Relaxed structures: Fm-3m Ir(111) on Fm-3m RbCl(100)

10 cells of Ir(111) on 3 of RbCl(100), with [1-21] along [011]; the film is strained by +2.6% and −1.3% in the plane and −0.2% along its normal. The learned potential PET-MAD placed the film on the substrate, for up to three pairs of terminations. DFT then relaxed up to 6 Å on each side of the interface, with the rest of the substrate held and the rest of the film rigid, and the same atoms of each slab alone.

The interface (Cl18Ir60Rb18), relaxed in r2SCAN+rVV10:
96
Lattice="4.634 0 0 0 13.902 0 0 0 44.8" pbc="T T F"
Cl 4.629 0.005 7.148
Cl 4.629 4.639 7.148
Cl 4.629 9.273 7.148
Rb 2.314 2.321 7.151
Rb 2.314 6.955 7.151
Rb 2.314 11.589 7.151
Rb 0.008 0.008 10.408
Cl 2.32 2.325 10.398
Rb 0.008 4.642 10.408
Cl 2.32 6.958 10.398
Rb 0.008 9.276 10.408
Cl 2.32 11.592 10.398
Cl 0 0 13.693
Rb 2.317 2.317 13.693
Cl 0 4.634 13.693
Rb 2.317 6.951 13.693
Cl 0 9.268 13.693
Rb 2.317 11.585 13.693
Rb 0 0 16.97
Cl 2.317 2.317 16.97
Rb 0 4.634 16.97
Cl 2.317 6.951 16.97
Rb 0 9.268 16.97
Cl 2.317 11.585 16.97
Rb 2.329 2.326 20.235
Cl 0.014 4.619 20.173
Rb 2.333 6.931 20.186
Cl 0.014 9.316 20.242
Rb 2.33 11.572 20.276
Cl 0.013 13.845 20.271
Cl 2.334 6.931 23.328
Cl 2.335 2.366 23.434
Rb 0.018 4.664 23.446
Rb 0.022 0.11 23.526
Rb 0.017 9.132 23.5
Cl 2.324 11.523 24.099
Ir 2.324 11.424 26.629
Ir 2.318 3.082 26.725
Ir 2.319 5.856 26.74
Ir 2.325 0.313 26.76
Ir 4.633 1.695 26.765
Ir 0.001 4.47 26.771
Ir 0 7.243 26.759
Ir 2.324 8.624 26.753
Ir 4.632 9.999 26.771
Ir 4.632 12.839 26.772
Ir 3.891 0.299 28.92
Ir 1.572 1.693 28.916
Ir 3.885 3.077 28.918
Ir 1.581 4.466 28.898
Ir 3.887 5.862 28.919
Ir 1.57 7.247 28.917
Ir 3.89 8.638 28.918
Ir 1.583 10.047 28.882
Ir 3.883 11.42 28.89
Ir 1.58 12.795 28.891
Ir 0.817 0.295 31.103
Ir 3.135 1.684 31.105
Ir 0.821 3.081 31.098
Ir 3.134 4.469 31.105
Ir 0.821 5.855 31.099
Ir 3.135 7.253 31.105
Ir 0.817 8.642 31.102
Ir 3.134 10.029 31.097
Ir 0.821 11.418 31.095
Ir 3.134 12.81 31.098
Ir 2.369 0.299 33.317
Ir 0.052 1.689 33.317
Ir 2.369 3.079 33.317
Ir 0.052 4.469 33.317
Ir 2.369 5.859 33.317
Ir 0.052 7.25 33.317
Ir 2.369 8.64 33.317
Ir 0.052 10.03 33.317
Ir 2.369 11.42 33.317
Ir 0.052 12.81 33.317
Ir 3.933 0.298 35.51
Ir 1.616 1.688 35.51
Ir 3.933 3.078 35.51
Ir 1.616 4.468 35.51
Ir 3.933 5.859 35.51
Ir 1.616 7.249 35.51
Ir 3.933 8.639 35.51
Ir 1.616 10.029 35.51
Ir 3.933 11.419 35.51
Ir 1.616 12.809 35.51
Ir 0.86 0.295 37.661
Ir 3.177 1.685 37.661
Ir 0.86 3.076 37.661
Ir 3.177 4.466 37.661
Ir 0.86 5.856 37.661
Ir 3.177 7.246 37.661
Ir 0.86 8.636 37.661
Ir 3.177 10.027 37.661
Ir 0.86 11.417 37.661
Ir 3.177 12.807 37.661

The strained slab of Fm-3m Ir(111) alone (Ir60), relaxed in r2SCAN+rVV10:
60
Lattice="4.634 0 0 0 13.902 0 0 0 24" pbc="T T F"
Ir 2.32 0.297 6.547
Ir 0.003 1.687 6.547
Ir 2.32 3.078 6.547
Ir 0.003 4.468 6.547
Ir 2.32 5.858 6.547
Ir 0.003 7.248 6.547
Ir 2.32 8.638 6.547
Ir 0.003 10.028 6.547
Ir 2.32 11.419 6.547
Ir 0.003 12.809 6.547
Ir 3.894 0.297 8.705
Ir 1.577 1.687 8.705
Ir 3.894 3.077 8.705
Ir 1.577 4.468 8.705
Ir 3.894 5.858 8.705
Ir 1.577 7.248 8.705
Ir 3.894 8.638 8.705
Ir 1.577 10.028 8.705
Ir 3.894 11.419 8.705
Ir 1.577 12.809 8.705
Ir 0.82 0.297 10.901
Ir 3.137 1.687 10.901
Ir 0.82 3.078 10.901
Ir 3.137 4.468 10.901
Ir 0.82 5.858 10.901
Ir 3.137 7.248 10.901
Ir 0.82 8.638 10.901
Ir 3.137 10.029 10.901
Ir 0.82 11.419 10.901
Ir 3.137 12.809 10.901
Ir 2.37 0.298 13.115
Ir 0.053 1.688 13.115
Ir 2.37 3.079 13.115
Ir 0.053 4.469 13.115
Ir 2.37 5.859 13.115
Ir 0.053 7.249 13.115
Ir 2.37 8.639 13.115
Ir 0.053 10.03 13.115
Ir 2.37 11.42 13.115
Ir 0.053 12.81 13.115
Ir 3.934 0.297 15.308
Ir 1.617 1.687 15.308
Ir 3.934 3.078 15.308
Ir 1.617 4.468 15.308
Ir 3.934 5.858 15.308
Ir 1.617 7.248 15.308
Ir 3.934 8.638 15.308
Ir 1.617 10.029 15.308
Ir 3.934 11.419 15.308
Ir 1.617 12.809 15.308
Ir 0.861 0.295 17.459
Ir 3.178 1.685 17.459
Ir 0.861 3.075 17.459
Ir 3.178 4.465 17.459
Ir 0.861 5.856 17.459
Ir 3.178 7.246 17.459
Ir 0.861 8.636 17.459
Ir 3.178 10.026 17.459
Ir 0.861 11.416 17.459
Ir 3.178 12.806 17.459
